Relaxed structures from a DFT study of N at the coincidence interface of Mo(001) with TiN(001)

They can include metastable forms and reference structures, such as a clean host or a free molecule. Learned potentials proposed many of the starting structures, and made any amorphous part.

A periodic cell (128 Mo and 1 N atoms), relaxed in r2SCAN:
129
Lattice="12.6031 0 0 0 12.6031 0 0 0 12.6031" pbc="T T T"
Mo 0.032 0.023 0.002
Mo 3.124 0.022 -0.001
N 1.577 1.568 0
Mo 0.03 3.115 0.002
Mo 6.292 3.141 0
Mo 9.463 3.141 0.001
Mo 0.004 6.284 0.001
Mo 3.148 6.285 -0.001
Mo 6.301 6.294 0
Mo 9.455 6.294 0.002
Mo 6.302 9.447 -0.001
Mo 9.456 9.447 0.001
Mo 0.005 9.456 0.002
Mo 3.149 9.456 0
Mo 6.293 12.599 0
Mo 9.464 12.599 0.001
Mo 4.737 1.569 1.598
Mo 7.879 1.569 1.572
Mo 11.021 1.569 1.599
Mo 1.578 4.729 1.598
Mo 4.727 4.719 1.57
Mo 7.878 4.721 1.574
Mo 11.03 4.719 1.569
Mo 1.577 7.871 1.573
Mo 4.728 7.87 1.573
Mo 7.878 7.871 1.573
Mo 11.029 7.871 1.572
Mo 1.578 11.012 1.599
Mo 4.727 11.022 1.569
Mo 7.879 11.021 1.573
Mo 11.031 11.022 1.569
Mo 1.576 1.569 1.927
Mo 6.305 6.297 3.15
Mo 6.305 9.445 3.15
Mo 6.31 3.147 3.151
Mo 9.447 3.147 3.152
Mo 3.178 3.17 3.191
Mo 12.579 3.171 3.193
Mo 0 6.303 3.153
Mo 3.155 6.302 3.151
Mo 9.453 6.296 3.152
Mo -0.001 9.44 3.152
Mo 3.156 9.439 3.151
Mo 9.454 9.445 3.151
Mo 3.179 12.571 3.192
Mo 6.311 12.595 3.151
Mo 9.447 12.594 3.152
Mo 12.579 12.572 3.193
Mo 4.739 1.569 4.739
Mo 7.879 1.569 4.726
Mo 11.018 1.569 4.739
Mo 1.577 4.731 4.739
Mo 4.739 4.732 4.728
Mo 7.878 4.722 4.726
Mo 11.017 4.732 4.728
Mo 1.577 7.871 4.726
Mo 4.729 7.871 4.724
Mo 7.879 7.871 4.721
Mo 11.027 7.87 4.724
Mo 1.577 11.01 4.738
Mo 4.74 11.01 4.727
Mo 7.878 11.019 4.724
Mo 11.018 11.009 4.728
Mo 1.577 1.569 4.807
Mo 6.309 3.148 6.302
Mo 9.446 3.149 6.302
Mo 3.163 3.155 6.302
Mo 12.592 3.156 6.303
Mo 3.157 6.302 6.302
Mo 6.303 6.296 6.301
Mo 9.453 6.296 6.303
Mo 12.6 6.302 6.303
Mo 3.157 9.439 6.302
Mo 6.304 9.444 6.301
Mo 9.453 9.445 6.303
Mo 12.6 9.439 6.302
Mo 3.164 12.585 6.301
Mo 6.311 12.592 6.302
Mo 9.447 12.592 6.302
Mo 12.593 12.586 6.302
Mo 1.577 1.568 7.797
Mo 4.738 1.569 7.865
Mo 7.878 1.568 7.878
Mo 11.018 1.569 7.866
Mo 1.576 4.731 7.866
Mo 4.739 4.731 7.876
Mo 7.878 4.722 7.88
Mo 11.017 4.731 7.877
Mo 1.577 7.87 7.878
Mo 4.73 7.87 7.88
Mo 7.878 7.87 7.883
Mo 11.027 7.87 7.88
Mo 1.576 11.01 7.865
Mo 4.739 11.009 7.876
Mo 7.878 11.019 7.879
Mo 11.017 11.009 7.877
Mo 3.177 3.169 9.411
Mo 12.577 3.169 9.412
Mo 3.178 12.569 9.411
Mo 12.578 12.571 9.413
Mo 6.309 3.147 9.452
Mo 9.446 3.145 9.453
Mo 3.154 6.301 9.452
Mo 6.303 6.296 9.453
Mo 9.451 6.296 9.454
Mo 12.601 6.301 9.453
Mo 3.153 9.438 9.452
Mo 6.304 9.444 9.453
Mo 9.451 9.444 9.454
Mo 12.602 9.438 9.453
Mo 6.31 12.594 9.452
Mo 9.447 12.594 9.453
Mo 1.578 1.569 10.677
Mo 4.736 1.569 11.005
Mo 7.878 1.568 11.032
Mo 11.02 1.569 11.007
Mo 1.576 4.729 11.006
Mo 4.726 4.719 11.036
Mo 7.878 4.72 11.032
Mo 11.029 4.718 11.035
Mo 1.577 7.87 11.031
Mo 4.728 7.87 11.032
Mo 7.878 7.87 11.031
Mo 11.029 7.87 11.031
Mo 1.576 11.011 11.006
Mo 4.726 11.021 11.035
Mo 7.878 11.02 11.03
Mo 11.03 11.021 11.034
Mo 3.121 3.114 12.602

A periodic cell (127 Mo and 1 N atoms), relaxed in r2SCAN:
128
Lattice="12.6031 0 0 0 12.6031 0 0 0 12.6031" pbc="T T T"
Mo 6.238 0 0.001
Mo 9.213 0 0.001
N 11.242 0.001 -0.001
Mo 3.159 3.15 -0.001
Mo 9.463 3.144 0
Mo 0.046 3.151 0
Mo 6.307 3.155 0
Mo 0.011 6.301 -0.001
Mo 3.164 6.302 0
Mo 6.316 6.302 0
Mo 9.466 6.302 0
Mo 6.308 9.448 0
Mo 0.045 9.451 0
Mo 3.159 9.456 0
Mo 9.463 9.46 0
Mo 11.1 1.498 1.495
Mo 11.101 11.108 1.495
Mo 1.59 1.578 1.576
Mo 4.731 1.577 1.576
Mo 7.87 1.594 1.592
Mo 1.586 4.733 1.574
Mo 4.735 4.728 1.575
Mo 7.891 4.729 1.574
Mo 11.041 4.711 1.572
Mo 1.587 7.873 1.574
Mo 4.736 7.878 1.576
Mo 7.892 7.876 1.574
Mo 11.04 7.893 1.573
Mo 1.59 11.028 1.575
Mo 4.731 11.029 1.576
Mo 7.87 11.012 1.592
Mo 3.159 0 3.148
Mo 9.463 0 3.144
Mo 0.008 3.143 3.142
Mo 3.148 3.146 3.144
Mo 9.469 3.143 3.141
Mo 9.468 6.302 3.148
Mo 0.007 9.461 3.142
Mo 3.148 9.459 3.144
Mo 9.47 9.462 3.141
Mo 0.043 0.001 3.151
Mo 6.306 0.001 3.155
Mo 6.304 3.156 3.156
Mo 0.012 6.302 3.15
Mo 3.163 6.303 3.152
Mo 6.316 6.302 3.153
Mo 6.303 9.449 3.156
Mo 1.587 1.576 4.731
Mo 4.735 1.576 4.725
Mo 7.892 1.575 4.728
Mo 11.04 1.574 4.709
Mo 1.587 4.725 4.724
Mo 4.739 4.728 4.725
Mo 7.892 4.728 4.727
Mo 11.043 4.723 4.72
Mo 1.587 7.88 4.724
Mo 4.739 7.878 4.725
Mo 7.893 7.878 4.726
Mo 11.043 7.882 4.72
Mo 1.588 11.028 4.731
Mo 4.736 11.028 4.725
Mo 7.893 11.03 4.728
Mo 11.041 11.03 4.71
Mo 0.009 0 6.301
Mo 3.162 0.001 6.301
Mo 6.315 0.001 6.301
Mo 9.468 0.001 6.302
Mo 9.468 3.149 6.302
Mo 0.011 3.151 6.301
Mo 3.163 3.154 6.301
Mo 6.316 3.154 6.301
Mo 0 6.302 6.301
Mo 3.152 6.302 6.301
Mo 6.307 6.302 6.301
Mo 9.452 6.302 6.301
Mo 6.317 9.45 6.301
Mo 0.011 9.453 6.301
Mo 3.164 9.45 6.302
Mo 9.468 9.455 6.302
Mo 1.588 1.575 7.871
Mo 4.736 1.576 7.878
Mo 7.893 1.575 7.875
Mo 11.041 1.574 7.892
Mo 1.587 4.725 7.877
Mo 4.74 4.727 7.877
Mo 7.893 4.726 7.876
Mo 11.043 4.722 7.881
Mo 1.587 7.878 7.877
Mo 4.74 7.878 7.878
Mo 7.893 7.877 7.877
Mo 11.044 7.882 7.881
Mo 1.587 11.029 7.871
Mo 4.735 11.028 7.877
Mo 7.893 11.03 7.875
Mo 11.041 11.029 7.892
Mo 6.307 0 9.448
Mo 6.304 3.156 9.448
Mo 6.317 6.301 9.449
Mo 6.304 9.448 9.448
Mo 0.044 0 9.452
Mo 3.16 0.001 9.454
Mo 9.464 0 9.46
Mo 0.007 3.143 9.459
Mo 3.148 3.144 9.457
Mo 9.47 3.141 9.462
Mo 0.011 6.301 9.451
Mo 3.163 6.301 9.45
Mo 9.469 6.301 9.455
Mo 0.008 9.46 9.46
Mo 3.148 9.458 9.457
Mo 9.471 9.462 9.463
Mo 1.591 1.579 11.025
Mo 4.732 1.577 11.027
Mo 7.871 1.593 11.01
Mo 1.587 4.732 11.026
Mo 4.736 4.726 11.027
Mo 7.892 4.729 11.029
Mo 11.04 4.711 11.03
Mo 1.586 7.872 11.026
Mo 4.735 7.877 11.028
Mo 7.891 7.875 11.029
Mo 11.04 7.892 11.03
Mo 1.591 11.025 11.025
Mo 4.733 11.028 11.026
Mo 7.87 11.011 11.01
Mo 11.103 1.494 11.109
Mo 11.103 11.108 11.107
Mo 3.102 0.001 12.601

A periodic cell (74 Mo, 37 N and 36 Ti atoms), relaxed in r2SCAN with the first 26 atoms held:
147
Lattice="6.3013 6.3013 0 -6.3013 6.3013 0 -0.3913 -0.3913 23.6406" pbc="T T T"
Ti 0.128 2.231 19.224
N -2.032 6.373 19.151
Ti 2.118 4.221 19.257
N -4.114 4.291 19.339
Ti 0.077 6.375 19.267
Ti -2.03 8.482 19.267
Ti 2.101 8.51 19.252
Ti 0.106 10.506 19.252
Ti -2.035 4.213 19.351
N 0.045 4.298 19.352
N 4.235 4.281 19.358
N 2.178 6.338 19.358
Ti -4.191 6.37 19.351
Ti 4.269 6.372 19.354
N 0.043 8.448 19.354
N -4.107 8.45 19.352
N 0.029 0.049 19.465
N -2.054 2.132 19.465
Mo -3.588 4.816 21.495
Mo -0.289 4.812 21.5
Mo 2.977 5.08 21.509
Mo -3.592 8.115 21.5
Mo -0.277 8.128 21.508
Mo -0.518 1.585 21.584
Mo 3.044 7.966 21.555
Mo -0.438 11.449 21.555
Mo 0.093 2.197 0.977
Mo -3.06 5.345 0.961
Mo 0.079 5.347 0.961
Mo 3.218 5.32 0.969
Mo -3.056 8.484 0.963
Mo 0.074 8.478 0.965
Mo 3.215 8.496 0.981
Mo 0.092 11.62 0.981
Mo -1.483 3.782 2.507
Mo 1.669 3.772 2.501
Mo -4.623 6.921 2.507
Mo -1.478 6.926 2.491
Mo 1.661 6.921 2.51
Mo 4.817 6.92 2.549
Mo -1.483 10.065 2.51
Mo 1.668 10.073 2.508
Mo 0.107 2.21 4.095
Mo -3.043 5.362 4.099
Mo 0.103 5.37 4.108
Mo 3.251 5.353 4.113
Mo -3.035 8.508 4.11
Mo 0.107 8.511 4.124
Mo 3.249 8.506 4.109
Mo 0.101 11.653 4.109
Mo -1.461 3.803 5.638
Mo 1.698 3.801 5.642
Mo -4.603 6.941 5.637
Mo 4.829 6.933 5.642
Mo 1.694 10.098 5.649
Mo 1.692 6.946 5.679
Mo -1.453 6.951 5.671
Mo -1.458 10.096 5.678
Mo 0.122 2.224 7.157
Mo -2.996 5.406 7.213
Mo 3.274 5.374 7.248
Mo 3.257 8.529 7.237
Mo 0.126 11.659 7.238
Mo 0.13 5.429 7.26
Mo -2.974 8.533 7.259
Mo 0.134 8.538 7.291
Mo -1.294 3.717 8.704
Mo 1.57 3.671 8.714
Mo 4.933 7.033 8.697
Mo -4.687 7.11 8.702
Mo 1.864 10.268 8.713
Mo 1.745 6.84 8.853
Mo -1.498 6.905 8.904
Mo -1.561 10.146 8.854
Mo 0.327 8.723 10.129
Mo 3.095 8.462 10.307
Mo 0.057 11.495 10.311
Mo 0.119 2.218 10.563
Mo 0.087 5.827 10.71
Mo -2.585 8.489 10.708
N -4.368 4.034 10.829
Mo -2.135 4.399 10.969
Mo 2.253 4.358 11.021
Mo 4.086 6.19 11.006
Mo -4.006 6.269 10.969
Ti 0.003 8.408 12.804
N 0.028 2.132 12.897
Ti -4.244 4.159 12.909
N 0.039 6.32 12.864
N -2.085 8.443 12.861
Ti 0.038 0.062 12.96
Ti -2.043 2.142 12.961
Ti 2.086 2.136 12.98
N -2.069 4.24 13.015
Ti 0.032 4.189 12.98
N 2.136 4.239 13.041
N -4.165 6.337 13.015
N 4.239 6.342 13.023
Ti -2.022 6.383 13.006
Ti 2.099 6.433 13.008
N 2.141 8.433 13.004
Ti -1.973 10.503 13.007
N 0.027 10.547 13.003
Ti -2.07 4.232 15.046
Ti -4.174 6.334 15.046
N -2.064 6.342 15.046
Ti 0.046 6.355 15.049
N 0.037 8.443 15.048
Ti -2.048 8.452 15.05
N 0.039 0.043 15.087
N -2.061 2.143 15.086
Ti 0.046 2.15 15.127
N -4.162 4.243 15.085
Ti 2.136 4.24 15.066
N 0.037 4.251 15.079
N 4.247 4.25 15.079
N 2.146 6.351 15.08
Ti 4.251 6.354 15.059
N -4.153 8.442 15.078
Ti 2.123 8.459 15.119
Ti 0.053 10.529 15.119
N 0.048 2.153 17.192
N -2.053 4.242 17.209
Ti -4.133 4.273 17.215
Ti 0.029 4.274 17.199
N 2.151 4.254 17.187
Ti 4.247 4.283 17.216
Ti -2.063 6.343 17.189
N -4.163 6.352 17.209
N 0.056 6.354 17.184
Ti 2.179 6.351 17.215
N 4.256 6.36 17.228
Ti -4.132 8.434 17.198
Ti 0.035 8.439 17.196
N -2.051 8.462 17.184
N 2.152 8.454 17.205
N 0.049 10.557 17.205
Ti 0.034 0.054 17.252
Ti -2.051 2.137 17.251
Mo -1.9 6.506 22.934
Mo -1.897 3.379 23.017
Mo 1.256 3.36 22.983
Mo -5.027 6.509 23.016
Mo 1.232 6.511 22.982
Mo -1.893 9.638 22.982
Mo 1.244 9.647 22.989
Mo 4.394 6.497 23.163

A periodic cell (74 Mo, 37 N and 36 Ti atoms), relaxed in r2SCAN with the first 26 atoms held:
147
Lattice="6.3013 6.3013 0 -6.3013 6.3013 0 -0.3913 -0.3913 23.6406" pbc="T T T"
Ti 0.128 2.231 19.224
N -2.032 6.373 19.151
Ti 2.118 4.221 19.257
N -4.114 4.291 19.339
Ti 0.077 6.375 19.267
Ti -2.03 8.482 19.267
Ti 2.101 8.51 19.252
Ti 0.106 10.506 19.252
Ti -2.035 4.213 19.351
N 0.045 4.298 19.352
N 4.235 4.281 19.358
N 2.178 6.338 19.358
Ti -4.191 6.37 19.351
Ti 4.269 6.372 19.354
N 0.043 8.448 19.354
N -4.107 8.45 19.352
N 0.029 0.049 19.465
N -2.054 2.132 19.465
Mo -3.588 4.816 21.495
Mo -0.289 4.812 21.5
Mo 2.977 5.08 21.509
Mo -3.592 8.115 21.5
Mo -0.277 8.128 21.508
Mo -0.518 1.585 21.584
Mo 3.044 7.966 21.555
Mo -0.438 11.449 21.555
Mo 0.093 2.147 0.978
Mo -3.065 5.294 0.966
Mo 0.08 5.297 0.959
Mo 3.219 5.27 0.963
Mo -3.056 8.432 0.961
Mo 0.073 8.427 0.963
Mo 3.213 8.444 0.982
Mo 0.088 11.57 0.982
Mo -1.486 3.709 2.503
Mo 1.67 3.699 2.499
Mo -4.628 6.847 2.509
Mo 1.659 6.847 2.499
Mo -1.484 6.85 2.492
Mo -1.482 9.991 2.507
Mo 1.665 10 2.518
Mo 4.817 6.845 2.554
Mo 0.105 2.113 4.095
Mo -3.051 5.266 4.112
Mo 0.098 5.269 4.1
Mo 3.255 5.258 4.099
Mo -3.036 8.414 4.107
Mo 0.106 8.408 4.123
Mo 3.247 8.418 4.108
Mo 0.102 11.551 4.117
Mo -1.472 3.686 5.625
Mo 1.699 3.68 5.636
Mo -4.606 6.821 5.643
Mo 1.694 6.823 5.646
Mo -1.46 6.828 5.675
Mo 4.835 6.815 5.653
Mo -1.455 9.973 5.673
Mo 1.687 9.976 5.681
Mo 0.12 2.098 7.157
Mo 3.301 5.215 7.209
Mo 0.122 5.264 7.237
Mo 3.254 8.394 7.236
Mo -3.028 5.246 7.252
Mo -2.976 8.391 7.257
Mo 0.133 8.381 7.29
Mo 0.128 11.494 7.259
Mo 1.615 3.512 8.704
Mo -1.372 3.591 8.693
Mo 1.86 6.653 8.714
Mo 5.006 6.907 8.707
Mo -4.735 6.953 8.713
Mo -1.562 6.778 8.856
Mo -1.503 10.022 8.903
Mo 1.742 10.082 8.851
Mo 0.325 8.196 10.132
Mo 0.058 5.426 10.311
Mo 3.095 8.459 10.305
Mo 0.116 2.096 10.563
Mo -2.577 8.444 10.71
Mo 0.081 11.092 10.712
N 1.935 6.589 10.827
Mo -2.222 4.433 10.997
Mo 2.3 4.354 10.969
Mo 4.169 6.219 10.974
Mo -4.053 6.267 11.021
Ti 0.002 8.519 12.808
N 0.028 2.185 12.896
Ti 2.059 6.463 12.905
N -2.086 8.482 12.864
N 0.036 10.606 12.88
Ti 0.028 0.131 12.976
Ti -2.044 2.18 12.96
Ti 2.087 2.19 12.98
Ti -4.206 4.189 13.008
N -2.065 4.282 13.009
Ti 0.04 4.257 12.962
N 2.137 4.288 13.023
N -4.168 6.385 13.033
Ti -1.972 6.423 12.997
N 0.029 6.381 12.983
N 4.234 6.384 13.025
N 2.14 8.488 13.004
Ti -2.024 10.545 13.017
Ti -2.053 4.268 15.041
Ti -4.168 6.38 15.046
Ti -2.049 8.48 15.049
N 0.037 8.485 15.046
N 0.037 0.071 15.091
N -2.061 2.178 15.085
Ti 0.046 2.173 15.128
N 2.147 2.179 15.078
N -4.157 4.275 15.079
N 0.038 4.28 15.072
Ti 2.128 4.288 15.065
N 4.241 4.282 15.074
N -2.057 6.375 15.05
Ti 0.057 6.396 15.096
N 2.139 6.383 15.084
Ti 4.233 6.39 15.066
Ti 2.121 8.469 15.117
Ti 0.044 10.57 15.075
Ti 0.031 0.067 17.247
N 0.047 2.169 17.191
Ti -4.132 4.294 17.2
N -2.052 4.256 17.209
Ti 0.031 4.286 17.203
N 2.15 4.272 17.185
Ti 4.247 4.303 17.205
N -4.164 6.369 17.211
Ti -2.066 6.361 17.196
N 0.055 6.372 17.201
Ti 2.18 6.373 17.23
N 4.255 6.375 17.227
Ti -4.131 8.45 17.199
N -2.051 8.479 17.184
Ti 0.033 8.459 17.197
N 2.152 8.471 17.205
N 0.048 10.575 17.187
Ti -2.052 2.148 17.252
Mo -1.901 6.481 22.938
Mo 1.251 3.334 22.98
Mo -1.898 3.358 23.016
Mo -5.027 6.484 23.017
Mo 1.231 6.486 22.977
Mo -1.896 9.615 22.978
Mo 1.244 9.623 22.992
Mo 4.394 6.475 23.166

A periodic cell (74 Mo, 37 N and 36 Ti atoms), relaxed in r2SCAN with the first 26 atoms held:
147
Lattice="6.3013 6.3013 0 -6.3013 6.3013 0 -0.3913 -0.3913 23.6406" pbc="T T T"
Ti 0.128 2.231 19.224
N -2.032 6.373 19.151
Ti 2.118 4.221 19.257
N -4.114 4.291 19.339
Ti 0.077 6.375 19.267
Ti -2.03 8.482 19.267
Ti 2.101 8.51 19.252
Ti 0.106 10.506 19.252
Ti -2.035 4.213 19.351
N 0.045 4.298 19.352
N 4.235 4.281 19.358
N 2.178 6.338 19.358
Ti -4.191 6.37 19.351
Ti 4.269 6.372 19.354
N 0.043 8.448 19.354
N -4.107 8.45 19.352
N 0.029 0.049 19.465
N -2.054 2.132 19.465
Mo -3.588 4.816 21.495
Mo -0.289 4.812 21.5
Mo 2.977 5.08 21.509
Mo -3.592 8.115 21.5
Mo -0.277 8.128 21.508
Mo -0.518 1.585 21.584
Mo 3.044 7.966 21.555
Mo -0.438 11.449 21.555
Mo 0.081 2.171 0.985
Mo -3.074 5.319 0.973
Mo 0.069 5.321 0.969
Mo 3.207 5.297 0.975
Mo -3.069 8.459 0.968
Mo 0.062 8.453 0.97
Mo 3.203 8.469 0.992
Mo 0.078 11.596 0.99
Mo -1.502 3.744 2.52
Mo 1.652 3.737 2.511
Mo -4.642 6.883 2.519
Mo -1.498 6.887 2.5
Mo 1.644 6.884 2.521
Mo -1.499 10.03 2.518
Mo 1.65 10.035 2.53
Mo 4.8 6.884 2.567
Mo 0.082 2.162 4.106
Mo -3.069 5.31 4.127
Mo 0.081 5.319 4.123
Mo 3.23 5.308 4.127
Mo -3.061 8.461 4.116
Mo 0.083 8.46 4.131
Mo 3.223 8.462 4.133
Mo 0.083 11.603 4.131
Mo -1.495 3.739 5.656
Mo 1.675 3.744 5.656
Mo -4.629 6.879 5.658
Mo -1.485 6.879 5.675
Mo 1.668 6.882 5.691
Mo 4.803 6.879 5.671
Mo -1.484 10.043 5.678
Mo 1.666 10.039 5.695
Mo 0.081 2.161 7.165
Mo -3.003 8.461 7.238
Mo -3.051 5.321 7.281
Mo 0.098 5.329 7.282
Mo 3.247 5.299 7.275
Mo 0.094 8.459 7.258
Mo 3.209 8.46 7.286
Mo 0.099 11.594 7.282
Mo -1.359 3.635 8.738
Mo 1.568 3.568 8.735
Mo 4.942 6.987 8.741
Mo -4.736 7.052 8.732
Mo -1.552 6.809 8.847
Mo -1.553 10.117 8.84
Mo 1.766 6.756 8.858
Mo 1.768 10.165 8.858
Mo 0.2 8.46 10.017
N 1.789 2.161 10.463
Mo 2.893 8.459 10.543
Mo -0.204 2.156 10.64
Mo 0.062 5.721 10.639
Mo 0.051 11.194 10.649
Mo -2.471 8.474 10.758
Mo -2.199 4.423 11.008
Mo 2.298 4.405 11.011
Mo -4.006 6.22 11.007
Mo 4.112 6.198 11.017
Ti 0.057 8.465 12.61
N 0.012 2.158 12.914
Ti 2.077 2.165 12.903
N 0.051 6.349 12.852
N -2.039 8.465 12.873
N 2.163 8.46 12.865
N 0.049 10.578 12.868
Ti 0.034 0.105 12.995
Ti -2.035 2.161 12.989
Ti -4.213 4.202 12.994
Ti 0.034 4.216 12.996
N -2.065 4.269 13.03
N 2.145 4.254 13.032
N -4.157 6.372 13.023
Ti -1.986 6.409 13.007
Ti 2.09 6.421 12.995
N 4.238 6.357 13.044
Ti -1.989 10.52 13.022
Ti -4.16 6.369 15.049
N -2.052 6.363 15.048
Ti -2.032 8.465 15.029
N 0.054 8.464 15.031
N 0.047 0.052 15.092
N -2.061 2.161 15.098
Ti 0.049 2.164 15.123
N 2.155 2.16 15.055
N -4.15 4.266 15.075
Ti -2.056 4.259 15.056
N 0.046 4.272 15.078
Ti 2.142 4.253 15.068
N 4.252 4.264 15.079
Ti 0.058 6.385 15.058
N 2.153 6.362 15.076
Ti 4.247 6.364 15.076
Ti 2.128 8.465 15.09
Ti 0.056 10.54 15.082
Ti 0.039 0.059 17.238
Ti -2.05 2.144 17.25
N 0.052 2.161 17.192
Ti -4.129 4.283 17.19
N -2.049 4.25 17.211
Ti 0.036 4.282 17.192
N 2.155 4.261 17.185
Ti 4.252 4.287 17.203
N -4.159 6.363 17.207
Ti -2.058 6.357 17.188
N 0.06 6.366 17.185
Ti 2.18 6.361 17.206
N 4.258 6.367 17.231
Ti -4.127 8.442 17.206
N -2.046 8.471 17.177
Ti 0.04 8.45 17.201
N 2.155 8.464 17.19
N 0.053 10.563 17.188
Mo -1.907 6.493 22.942
Mo 1.247 3.347 22.986
Mo -1.903 3.368 23.023
Mo -5.033 6.496 23.023
Mo 1.227 6.498 22.986
Mo -1.9 9.627 22.984
Mo 1.239 9.636 22.997
Mo 4.39 6.487 23.172

A periodic cell (74 Mo, 37 N and 36 Ti atoms), relaxed in r2SCAN with the first 26 atoms held:
147
Lattice="6.3013 6.3013 0 -6.3013 6.3013 0 -0.3913 -0.3913 23.6406" pbc="T T T"
Ti 0.128 2.231 19.224
N -2.032 6.373 19.151
Ti 2.118 4.221 19.257
N -4.114 4.291 19.339
Ti 0.077 6.375 19.267
Ti -2.03 8.482 19.267
Ti 2.101 8.51 19.252
Ti 0.106 10.506 19.252
Ti -2.035 4.213 19.351
N 0.045 4.298 19.352
N 4.235 4.281 19.358
N 2.178 6.338 19.358
Ti -4.191 6.37 19.351
Ti 4.269 6.372 19.354
N 0.043 8.448 19.354
N -4.107 8.45 19.352
N 0.029 0.049 19.465
N -2.054 2.132 19.465
Mo -3.588 4.816 21.495
Mo -0.289 4.812 21.5
Mo 2.977 5.08 21.509
Mo -3.592 8.115 21.5
Mo -0.277 8.128 21.508
Mo -0.518 1.585 21.584
Mo 3.044 7.966 21.555
Mo -0.438 11.449 21.555
Mo 0.068 2.158 0.987
Mo -3.089 5.304 0.974
Mo 0.054 5.308 0.97
Mo 3.193 5.283 0.974
Mo -3.082 8.444 0.969
Mo 0.047 8.438 0.969
Mo 3.19 8.454 0.991
Mo 0.064 11.581 0.988
Mo -1.522 3.724 2.521
Mo 1.632 3.717 2.511
Mo -4.663 6.863 2.52
Mo -1.518 6.866 2.503
Mo 1.623 6.863 2.521
Mo -1.522 10.007 2.518
Mo 1.629 10.013 2.527
Mo 4.778 6.863 2.567
Mo 0.056 2.136 4.107
Mo -3.095 5.283 4.127
Mo 0.054 5.293 4.123
Mo 3.203 5.281 4.127
Mo -3.088 8.433 4.124
Mo 0.054 8.43 4.13
Mo 3.196 8.434 4.132
Mo 0.055 11.575 4.124
Mo -1.524 3.71 5.656
Mo 1.636 3.711 5.654
Mo -4.666 6.842 5.658
Mo -1.524 6.849 5.689
Mo 1.635 6.849 5.69
Mo 4.771 6.84 5.674
Mo -1.526 10.001 5.678
Mo 1.634 9.999 5.681
Mo 0.055 2.136 7.166
Mo 0.056 11.52 7.238
Mo -3.103 5.271 7.281
Mo 0.056 5.309 7.289
Mo 3.215 5.267 7.276
Mo -3.077 8.417 7.281
Mo 0.052 8.417 7.256
Mo 3.189 8.417 7.281
Mo -1.417 3.578 8.737
Mo 1.532 3.577 8.739
Mo -4.836 6.953 8.732
Mo 4.948 6.951 8.738
Mo -1.6 10.069 8.841
Mo 1.712 10.069 8.84
Mo -1.646 6.754 8.864
Mo 1.759 6.75 8.858
Mo 0.064 8.325 10.016
N 0.055 0.427 10.462
Mo 0.059 2.42 10.639
Mo 0.059 5.629 10.551
Mo -2.688 8.468 10.639
Mo 2.801 8.46 10.638
Mo 0.054 10.984 10.762
Mo -2.21 4.407 11.008
Mo 2.319 4.414 11.011
Mo -4.01 6.217 11.006
Mo 4.12 6.217 11.015
Ti 0.06 8.465 12.611
N 0.058 6.355 12.846
N -2.058 8.469 12.849
Ti 0.056 0.139 12.893
N 0.054 2.199 12.912
N 2.173 8.466 12.866
N 0.056 10.56 12.888
Ti -2.001 2.183 12.994
Ti 2.113 2.187 12.996
Ti -4.191 4.202 13.021
Ti 0.059 4.247 12.993
N -2.05 4.281 13.03
N 2.165 4.282 13.04
N -4.154 6.374 13.022
Ti -1.984 6.431 12.982
Ti 2.101 6.43 12.994
N 4.269 6.374 13.036
Ti -1.998 10.508 13.02
Ti -4.155 6.373 15.047
N -2.047 6.369 15.044
N 0.059 8.467 15.028
N 0.057 0.064 15.068
N -2.052 2.17 15.091
Ti 0.058 2.169 15.122
N 2.168 2.169 15.077
N -4.143 4.27 15.077
Ti -2.044 4.271 15.056
N 0.056 4.279 15.085
Ti 2.157 4.273 15.075
N 4.261 4.27 15.078
Ti 0.06 6.389 15.063
N 2.163 6.371 15.075
Ti 4.269 6.376 15.069
Ti -2.019 8.467 15.056
Ti 2.134 8.466 15.082
Ti 0.058 10.554 15.051
Ti -2.045 2.145 17.238
N 0.056 2.163 17.192
Ti -4.128 4.286 17.185
N -2.045 4.254 17.211
Ti 0.037 4.285 17.202
N 2.159 4.267 17.189
Ti 4.262 4.296 17.203
N -4.157 6.365 17.206
Ti -2.052 6.359 17.19
N 0.065 6.369 17.186
Ti 2.187 6.367 17.207
N 4.264 6.37 17.226
Ti -4.124 8.445 17.191
N -2.04 8.475 17.184
Ti 0.044 8.455 17.2
N 2.159 8.468 17.187
N 0.058 10.569 17.18
Ti 0.04 0.061 17.259
Mo -1.914 6.486 22.943
Mo 1.239 3.336 22.985
Mo -1.911 3.362 23.023
Mo -5.038 6.489 23.023
Mo 1.221 6.49 22.984
Mo -1.907 9.621 22.985
Mo 1.232 9.628 22.996
Mo 4.382 6.481 23.172
